Relaxed structures: InAs0.9375P0.0625/In0.1875Ga0.8125As0.4375Sb0.5625 on InAs0.5P0.5(001)

Each layer is strained to the substrate's lattice, and an alloy is one quasirandom cell.

Bulk In0.1875Ga0.8125As0.4375Sb0.5625, strained in its (001) plane (7 As, 13 Ga, 3 In and 9 Sb atoms), relaxed in r2SCAN+rVV10:
32
Lattice="8.4655 0 0 0 8.4655 0 0 0 11.9724" pbc="T T T"
In 8.451 4.141 0.642
Ga 0.069 0.074 0.79
Ga 4.249 4.266 0.796
Ga 4.131 8.459 0.908
As 2.082 0.037 2.286
Sb 6.358 0.013 2.287
Sb 2.152 4.214 2.372
Sb 6.317 4.215 2.405
Ga 2.043 6.491 3.746
Ga 2.133 1.989 3.839
Ga 6.444 6.403 3.827
Ga 6.324 2.052 3.918
As 0.011 1.975 5.193
As 0.015 6.497 5.177
As 4.218 2.042 5.284
Sb 4.241 6.389 5.263
In 8.462 4.244 6.529
Ga 4.245 4.118 6.639
Ga 8.455 8.462 6.703
Ga 4.25 0.077 6.793
As 2.108 8.423 8.065
As 6.362 0.035 8.155
Sb 2.176 4.291 8.185
Sb 6.303 4.196 8.271
Ga 2.155 6.494 9.58
Ga 6.317 6.499 9.619
In 2.046 1.991 9.704
Ga 6.411 1.961 9.732
Sb 0.023 6.483 11.106
As 8.384 1.955 11.198
Sb 4.214 6.424 11.226
Sb 4.298 2.072 11.319

A superlattice of the two layers (34 As, 20 Ga, 28 In, 1 P and 13 Sb atoms), relaxed in r2SCAN:
96
Lattice="8.4655 0 0 0 8.4655 0 0 0 36.4708" pbc="T T T"
In 0.006 0.019 0.691
In 0.031 4.221 0.664
In 4.198 4.153 0.732
In 4.225 0.076 0.807
As 6.366 4.215 2.226
As 2.083 0.021 2.302
As 6.38 0.02 2.284
As 2.094 4.211 2.289
In 6.378 2.133 3.837
In 2.112 6.346 3.819
In 6.352 6.335 3.793
In 2.087 2.119 3.867
As 4.24 2.119 5.369
As 8.457 2.121 5.435
As 4.239 6.346 5.357
As 8.458 6.344 5.368
In 4.234 4.235 6.92
In 8.462 8.442 6.949
In 4.235 8.463 6.917
In 8.464 4.255 6.953
As 2.126 4.246 8.485
As 6.339 4.246 8.486
As 6.338 8.45 8.489
As 2.127 8.45 8.49
In 2.116 2.12 10.021
In 6.35 2.118 10.015
In 2.157 6.342 10.064
In 6.31 6.345 10.058
As 4.238 2.129 11.565
As 8.461 2.121 11.576
P 4.238 6.33 11.554
As 8.461 6.344 11.575
In 4.236 8.413 13.028
In 8.449 4.234 13.138
In 4.25 4.279 13.09
In 8.464 8.463 13.122
As 2.131 4.247 14.644
As 2.157 8.448 14.611
As 6.311 8.449 14.625
As 6.334 4.245 14.709
In 2.174 2.104 16.148
In 6.296 2.075 16.205
In 2.137 6.36 16.195
In 6.328 6.389 16.245
As 0.031 1.988 17.648
As 0.025 6.463 17.742
As 4.205 2.12 17.821
As 4.206 6.354 17.829
In 0.009 4.189 19.079
Ga 0.099 0.037 19.151
Ga 4.131 0.006 19.173
Ga 4.219 4.238 19.173
As 2.115 0.022 20.632
Sb 6.35 0.029 20.6
Sb 2.167 4.216 20.793
Sb 6.296 4.201 20.773
Ga 2.068 6.503 22.126
Ga 2.14 1.969 22.204
Ga 6.424 6.416 22.16
Ga 6.323 2.039 22.277
As 0.006 6.502 23.517
As 0.011 1.968 23.555
Sb 4.254 6.393 23.645
As 4.222 2.032 23.654
In 8.459 4.248 24.887
Ga 4.25 4.113 25.01
Ga 8.45 8.457 25.062
Ga 4.252 0.075 25.171
As 2.103 8.423 26.431
As 6.364 0.035 26.522
Sb 6.304 4.195 26.644
Sb 2.176 4.295 26.554
Ga 2.155 6.503 27.956
Ga 6.318 6.507 27.989
In 2.053 1.988 28.077
Ga 6.411 1.953 28.101
Sb 0.019 6.49 29.476
As 8.384 1.941 29.562
Sb 4.217 6.446 29.602
Sb 4.306 2.056 29.705
In 8.439 4.135 30.956
Ga 0.059 0.074 31.149
Ga 4.251 4.275 31.115
Ga 4.139 8.457 31.308
As 2.055 0.04 32.664
Sb 6.382 0.008 32.702
Sb 2.147 4.216 32.663
Sb 6.313 4.228 32.721
Ga 2.007 6.453 34.079
Ga 2.117 2.036 34.18
Ga 6.472 6.36 34.221
Ga 6.328 2.105 34.276
As 0.014 2.108 35.558
As 4.201 2.079 35.591
As 0.044 6.366 35.587
Sb 4.204 6.386 35.562
